Relaxed structures from a DFT study of thiophene adsorbed on Mo(110), with half a layer of O in threefold hollows (2×1)

They can include metastable forms and reference structures, such as a clean host or a free molecule. Learned potentials proposed many of the starting structures, and made any amorphous part.

A slab (C4H4Mo64O8S), relaxed in r2SCAN+rVV10 with the first 32 atoms held:
81
Lattice="10.8912 0 0 -3.6304 10.2683 0 0 0 29" pbc="T T F"
Mo 0.908 1.284 5
Mo 3.63 1.284 5
Mo 6.353 1.284 5
Mo 9.076 1.284 5
Mo 0 3.851 5
Mo 2.723 3.851 5
Mo 5.446 3.851 5
Mo 8.168 3.851 5
Mo -0.908 6.418 5
Mo 1.815 6.418 5
Mo 4.538 6.418 5
Mo 7.261 6.418 5
Mo -1.815 8.985 5
Mo 0.908 8.985 5
Mo 3.63 8.985 5
Mo 6.353 8.985 5
Mo 0 0 7.223
Mo 2.723 0 7.223
Mo 5.446 0 7.223
Mo 8.168 0 7.223
Mo -0.908 2.567 7.223
Mo 1.815 2.567 7.223
Mo 4.538 2.567 7.223
Mo 7.261 2.567 7.223
Mo -1.815 5.134 7.223
Mo 0.908 5.134 7.223
Mo 3.63 5.134 7.223
Mo 6.353 5.134 7.223
Mo -2.723 7.701 7.223
Mo 0 7.701 7.223
Mo 2.723 7.701 7.223
Mo 5.446 7.701 7.223
Mo 3.612 1.295 9.429
Mo 9.054 1.3 9.422
Mo 2.71 3.868 9.443
Mo 8.145 3.865 9.425
Mo 1.81 6.424 9.448
Mo 7.243 6.433 9.423
Mo 0.889 8.998 9.429
Mo 6.337 9.008 9.419
Mo 0.905 1.292 9.479
Mo 6.342 1.292 9.485
Mo -0.005 3.858 9.48
Mo 5.429 3.869 9.493
Mo -0.91 6.423 9.482
Mo 4.535 6.427 9.49
Mo -1.82 8.992 9.483
Mo 3.623 8.994 9.481
Mo 5.334 0.073 11.636
Mo 10.781 0.082 11.624
Mo 4.421 2.644 11.632
Mo 9.854 2.636 11.613
Mo 8.944 5.215 11.625
Mo 2.609 7.784 11.627
Mo 8.064 7.783 11.62
Mo 1.82 2.521 11.684
Mo 7.264 2.537 11.697
Mo 0.9 5.093 11.685
Mo 6.367 5.107 11.69
Mo 3.495 5.167 11.747
Mo 0.017 7.666 11.7
Mo 5.47 7.68 11.672
Mo -0.888 10.232 11.7
Mo 4.554 10.25 11.686
O 1.301 0.903 12.816
O 6.74 0.909 12.816
O 0.372 3.448 12.794
O 5.839 3.482 12.822
O -0.517 6.036 12.807
O 5.028 6.103 12.838
O -1.418 8.608 12.817
O 4.057 8.634 12.801
S 3.003 5.08 14.446
H 3.522 7.469 14.606
C 2.761 6.746 14.849
H 1.176 3.591 15.106
C 1.497 4.618 15.146
C 1.585 6.91 15.516
C 0.866 5.692 15.691
H 1.242 7.87 15.877
H -0.089 5.623 16.193

A slab (C4H4Mo64O8S), relaxed in r2SCAN+rVV10 with the first 32 atoms held:
81
Lattice="10.8912 0 0 -3.6304 10.2683 0 0 0 29" pbc="T T F"
Mo 0.908 1.284 5
Mo 3.63 1.284 5
Mo 6.353 1.284 5
Mo 9.076 1.284 5
Mo 0 3.851 5
Mo 2.723 3.851 5
Mo 5.446 3.851 5
Mo 8.168 3.851 5
Mo -0.908 6.418 5
Mo 1.815 6.418 5
Mo 4.538 6.418 5
Mo 7.261 6.418 5
Mo -1.815 8.985 5
Mo 0.908 8.985 5
Mo 3.63 8.985 5
Mo 6.353 8.985 5
Mo 0 0 7.223
Mo 2.723 0 7.223
Mo 5.446 0 7.223
Mo 8.168 0 7.223
Mo -0.908 2.567 7.223
Mo 1.815 2.567 7.223
Mo 4.538 2.567 7.223
Mo 7.261 2.567 7.223
Mo -1.815 5.134 7.223
Mo 0.908 5.134 7.223
Mo 3.63 5.134 7.223
Mo 6.353 5.134 7.223
Mo -2.723 7.701 7.223
Mo 0 7.701 7.223
Mo 2.723 7.701 7.223
Mo 5.446 7.701 7.223
Mo 3.613 1.298 9.432
Mo 9.056 1.295 9.424
Mo 2.708 3.869 9.441
Mo 8.15 3.863 9.425
Mo 1.802 6.429 9.437
Mo 7.242 6.432 9.425
Mo 0.888 9.001 9.427
Mo 6.336 9.004 9.426
Mo 0.907 1.292 9.483
Mo 6.345 1.292 9.487
Mo -0.001 3.858 9.481
Mo 5.431 3.865 9.492
Mo -0.911 6.424 9.48
Mo 4.535 6.425 9.489
Mo -1.821 8.993 9.483
Mo 3.625 8.992 9.482
Mo 5.337 0.078 11.638
Mo 10.78 0.08 11.63
Mo 4.432 2.644 11.632
Mo 9.863 2.63 11.615
Mo 8.956 5.221 11.624
Mo 2.613 7.794 11.617
Mo 8.066 7.78 11.625
Mo 1.829 2.534 11.696
Mo 7.281 2.53 11.694
Mo 0.91 5.103 11.694
Mo 6.381 5.103 11.688
Mo 3.507 5.199 11.69
Mo 0.017 7.673 11.692
Mo 5.467 7.671 11.688
Mo -0.887 10.238 11.698
Mo 4.556 10.236 11.697
O 1.306 0.908 12.815
O 6.747 0.908 12.819
O 0.372 3.458 12.791
O 5.869 3.474 12.82
O -0.513 6.05 12.816
O 5.007 6.062 12.831
O -1.417 8.614 12.815
O 4.035 8.61 12.811
S 2.701 5.633 14.529
H 4.603 4.089 14.554
C 3.556 4.156 14.803
C 1.252 5.001 15.201
H 0.355 5.6 15.203
C 2.742 3.233 15.399
C 1.428 3.719 15.631
H 3.076 2.24 15.666
H 0.639 3.133 16.08

A slab (C4H4Mo64O8S), relaxed in r2SCAN+rVV10 with the first 32 atoms held:
81
Lattice="10.8912 0 0 -3.6304 10.2683 0 0 0 29" pbc="T T F"
Mo 0.908 1.284 5
Mo 3.63 1.284 5
Mo 6.353 1.284 5
Mo 9.076 1.284 5
Mo 0 3.851 5
Mo 2.723 3.851 5
Mo 5.446 3.851 5
Mo 8.168 3.851 5
Mo -0.908 6.418 5
Mo 1.815 6.418 5
Mo 4.538 6.418 5
Mo 7.261 6.418 5
Mo -1.815 8.985 5
Mo 0.908 8.985 5
Mo 3.63 8.985 5
Mo 6.353 8.985 5
Mo 0 0 7.223
Mo 2.723 0 7.223
Mo 5.446 0 7.223
Mo 8.168 0 7.223
Mo -0.908 2.567 7.223
Mo 1.815 2.567 7.223
Mo 4.538 2.567 7.223
Mo 7.261 2.567 7.223
Mo -1.815 5.134 7.223
Mo 0.908 5.134 7.223
Mo 3.63 5.134 7.223
Mo 6.353 5.134 7.223
Mo -2.723 7.701 7.223
Mo 0 7.701 7.223
Mo 2.723 7.701 7.223
Mo 5.446 7.701 7.223
Mo 3.613 1.298 9.432
Mo 9.055 1.295 9.424
Mo 2.708 3.868 9.441
Mo 8.15 3.863 9.425
Mo 1.802 6.429 9.437
Mo 7.242 6.432 9.425
Mo 0.888 9.001 9.427
Mo 6.336 9.004 9.426
Mo 0.907 1.292 9.483
Mo 6.345 1.292 9.487
Mo 0 3.858 9.481
Mo 5.431 3.865 9.492
Mo -0.911 6.424 9.48
Mo 4.535 6.424 9.489
Mo -1.821 8.993 9.483
Mo 3.624 8.992 9.482
Mo 5.337 0.078 11.638
Mo 10.78 0.08 11.63
Mo 4.432 2.643 11.632
Mo 9.862 2.63 11.614
Mo 8.956 5.222 11.624
Mo 2.614 7.794 11.618
Mo 8.067 7.78 11.625
Mo 1.828 2.534 11.695
Mo 7.281 2.53 11.693
Mo 0.911 5.104 11.694
Mo 6.381 5.104 11.688
Mo 3.507 5.199 11.69
Mo 0.017 7.673 11.693
Mo 5.468 7.671 11.688
Mo -0.887 10.238 11.698
Mo 4.556 10.236 11.697
O 1.306 0.908 12.815
O 6.747 0.908 12.819
O 0.371 3.458 12.789
O 5.869 3.475 12.819
O -0.512 6.049 12.817
O 5.007 6.063 12.831
O -1.416 8.614 12.815
O 4.035 8.61 12.811
S 2.702 5.623 14.539
H 4.611 4.088 14.552
C 3.562 4.147 14.795
C 1.255 4.978 15.204
H 0.355 5.572 15.21
C 2.751 3.212 15.377
H 3.09 2.217 15.633
C 1.436 3.69 15.614
H 0.647 3.093 16.052

A slab (C4H4Mo64O8S), relaxed in r2SCAN+rVV10 with the first 32 atoms held:
81
Lattice="10.8912 0 0 -3.6304 10.2683 0 0 0 29" pbc="T T F"
Mo 0.908 1.284 5
Mo 3.63 1.284 5
Mo 6.353 1.284 5
Mo 9.076 1.284 5
Mo 0 3.851 5
Mo 2.723 3.851 5
Mo 5.446 3.851 5
Mo 8.168 3.851 5
Mo -0.908 6.418 5
Mo 1.815 6.418 5
Mo 4.538 6.418 5
Mo 7.261 6.418 5
Mo -1.815 8.985 5
Mo 0.908 8.985 5
Mo 3.63 8.985 5
Mo 6.353 8.985 5
Mo 0 0 7.223
Mo 2.723 0 7.223
Mo 5.446 0 7.223
Mo 8.168 0 7.223
Mo -0.908 2.567 7.223
Mo 1.815 2.567 7.223
Mo 4.538 2.567 7.223
Mo 7.261 2.567 7.223
Mo -1.815 5.134 7.223
Mo 0.908 5.134 7.223
Mo 3.63 5.134 7.223
Mo 6.353 5.134 7.223
Mo -2.723 7.701 7.223
Mo 0 7.701 7.223
Mo 2.723 7.701 7.223
Mo 5.446 7.701 7.223
Mo 3.609 1.297 9.425
Mo 9.057 1.297 9.432
Mo 2.703 3.862 9.424
Mo 8.152 3.871 9.446
Mo 1.797 6.433 9.423
Mo 7.25 6.427 9.44
Mo 0.89 9.006 9.422
Mo 6.334 9 9.427
Mo 0.898 1.292 9.488
Mo 6.353 1.294 9.484
Mo -0.013 3.865 9.49
Mo 5.445 3.858 9.483
Mo -0.912 6.424 9.488
Mo 4.534 6.424 9.48
Mo -1.822 8.994 9.481
Mo 3.624 8.993 9.482
Mo 5.331 0.079 11.625
Mo 10.782 0.075 11.64
Mo 4.414 2.633 11.617
Mo 9.877 2.642 11.624
Mo 3.509 5.218 11.623
Mo 2.621 7.784 11.621
Mo 8.058 7.788 11.618
Mo 1.833 2.531 11.697
Mo 7.273 2.536 11.704
Mo 0.934 5.105 11.684
Mo 6.358 5.104 11.702
Mo 8.95 5.193 11.709
Mo 0.023 7.68 11.678
Mo 5.463 7.673 11.693
Mo -0.894 10.237 11.697
Mo 4.555 10.239 11.697
O 1.297 0.909 12.821
O 6.74 0.901 12.811
O 0.412 3.477 12.819
O 5.809 3.47 12.795
O -0.429 6.087 12.817
O 4.924 6.051 12.81
O -1.414 8.606 12.813
O 4.029 8.614 12.813
H -0.941 4.349 14.417
H -2.252 6.636 14.463
C 8.9 4.49 14.619
C 8.188 5.675 14.671
S 7.954 3.178 15.189
C 6.871 5.492 15.172
H 6.145 6.286 15.272
C 6.611 4.191 15.494
H 5.684 3.765 15.843

A slab (C4H4Mo64O8S), relaxed in rev-vdW-DF2 with the first 32 atoms held:
81
Lattice="10.9054 0 0 -3.6351 10.2817 0 0 0 29.0377" pbc="T T F"
Mo 0.909 1.286 5.007
Mo 3.635 1.286 5.007
Mo 6.361 1.286 5.007
Mo 9.088 1.286 5.007
Mo 0 3.856 5.007
Mo 2.727 3.856 5.007
Mo 5.453 3.856 5.007
Mo 8.179 3.856 5.007
Mo -0.909 6.426 5.007
Mo 1.817 6.426 5.007
Mo 4.544 6.426 5.007
Mo 7.27 6.426 5.007
Mo -1.817 8.997 5.007
Mo 0.909 8.997 5.007
Mo 3.635 8.997 5.007
Mo 6.361 8.997 5.007
Mo 0 0 7.232
Mo 2.727 0 7.232
Mo 5.453 0 7.232
Mo 8.179 0 7.232
Mo -0.909 2.57 7.232
Mo 1.817 2.57 7.232
Mo 4.544 2.57 7.232
Mo 7.27 2.57 7.232
Mo -1.817 5.141 7.232
Mo 0.909 5.141 7.232
Mo 3.635 5.141 7.232
Mo 6.361 5.141 7.232
Mo -2.727 7.711 7.232
Mo 0 7.711 7.232
Mo 2.727 7.711 7.232
Mo 5.453 7.711 7.232
Mo 3.615 1.297 9.441
Mo 9.064 1.302 9.434
Mo 8.154 3.87 9.436
Mo 7.251 6.442 9.434
Mo 0.889 9.01 9.441
Mo 6.343 9.021 9.43
Mo 0.905 1.294 9.491
Mo 6.349 1.294 9.498
Mo -0.008 3.863 9.49
Mo 2.712 3.875 9.454
Mo 5.436 3.874 9.503
Mo -0.914 6.432 9.494
Mo 1.812 6.433 9.458
Mo 4.539 6.434 9.502
Mo -1.824 9.003 9.495
Mo 3.626 9.006 9.493
Mo 10.791 0.088 11.64
Mo 9.864 2.646 11.629
Mo 4.424 2.654 11.646
Mo 8.953 5.228 11.641
Mo 2.61 7.796 11.642
Mo 8.072 7.802 11.636
Mo 5.337 0.08 11.652
Mo 1.814 2.532 11.693
Mo 7.266 2.547 11.707
Mo 0.892 5.105 11.691
Mo 6.366 5.12 11.698
Mo 0.01 7.683 11.708
Mo 5.468 7.698 11.682
Mo -0.897 10.253 11.71
Mo 4.551 10.268 11.698
Mo 3.491 5.178 11.767
O 1.306 0.909 12.841
O 6.753 0.914 12.841
O 0.375 3.461 12.816
O 5.853 3.489 12.846
O -0.513 6.048 12.831
O -1.415 8.623 12.841
O 4.06 8.646 12.827
O 5.041 6.118 12.86
S 3.083 5.025 14.474
H 3.441 7.459 14.641
C 2.722 6.681 14.88
H 1.351 3.407 15.145
C 1.603 4.462 15.182
C 1.536 6.763 15.556
C 0.9 5.494 15.732
H 1.125 7.703 15.921
H -0.053 5.359 16.242

A slab (C4H4Mo64O8S), relaxed in vdW-DF2 with the first 32 atoms held:
81
Lattice="11.1831 0 0 -3.7277 10.5435 0 0 0 29.7772" pbc="T T F"
Mo 0.932 1.318 5.134
Mo 3.727 1.318 5.134
Mo 6.523 1.318 5.134
Mo 9.319 1.318 5.134
Mo 0 3.954 5.134
Mo 2.796 3.954 5.134
Mo 5.592 3.954 5.134
Mo 8.387 3.954 5.134
Mo -0.932 6.59 5.134
Mo 1.864 6.59 5.134
Mo 4.66 6.59 5.134
Mo 7.456 6.59 5.134
Mo -1.864 9.226 5.134
Mo 0.932 9.226 5.134
Mo 3.727 9.226 5.134
Mo 6.523 9.226 5.134
Mo 0 0 7.417
Mo 2.796 0 7.417
Mo 5.592 0 7.417
Mo 8.387 0 7.417
Mo -0.932 2.636 7.417
Mo 1.864 2.636 7.417
Mo 4.66 2.636 7.417
Mo 7.456 2.636 7.417
Mo -1.864 5.272 7.417
Mo 0.932 5.272 7.417
Mo 3.727 5.272 7.417
Mo 6.523 5.272 7.417
Mo -2.796 7.907 7.417
Mo 0 7.907 7.417
Mo 2.796 7.907 7.417
Mo 5.592 7.907 7.417
Mo 0.931 1.326 9.738
Mo 3.708 1.333 9.682
Mo 6.518 1.327 9.741
Mo 9.298 1.337 9.679
Mo -0.002 3.962 9.738
Mo 2.778 3.972 9.689
Mo 5.584 3.966 9.744
Mo 8.364 3.97 9.679
Mo -0.933 6.597 9.737
Mo 1.849 6.604 9.689
Mo 4.654 6.596 9.748
Mo 7.435 6.606 9.679
Mo -1.867 9.233 9.739
Mo 0.912 9.242 9.682
Mo 3.724 9.235 9.738
Mo 6.503 9.246 9.677
Mo 5.462 0.084 11.948
Mo 11.055 0.086 11.942
Mo 4.526 2.72 11.945
Mo 10.111 2.719 11.939
Mo 9.176 5.353 11.939
Mo 2.662 7.997 11.944
Mo 8.257 7.998 11.94
Mo 1.89 2.591 12.006
Mo 7.48 2.598 12.013
Mo 0.95 5.229 12.002
Mo 6.554 5.234 12.009
Mo 3.585 5.34 11.986
Mo 0.03 7.869 12.012
Mo 5.628 7.874 12.001
Mo -0.899 10.503 12.014
Mo 4.693 10.514 12.006
O 1.341 0.924 13.136
O 6.928 0.925 13.138
O 0.403 3.549 13.129
O 5.996 3.565 13.14
O -0.535 6.195 13.121
O 5.105 6.222 13.142
O -1.452 8.832 13.138
O 4.158 8.851 13.129
H 3.701 7.647 15.24
S 2.892 5.313 15.279
C 2.832 7.054 15.464
H 0.769 4.182 15.829
C 1.235 5.153 15.814
C 1.604 7.458 15.923
C 0.691 6.37 16.122
H 1.358 8.493 16.116
H -0.328 6.497 16.458
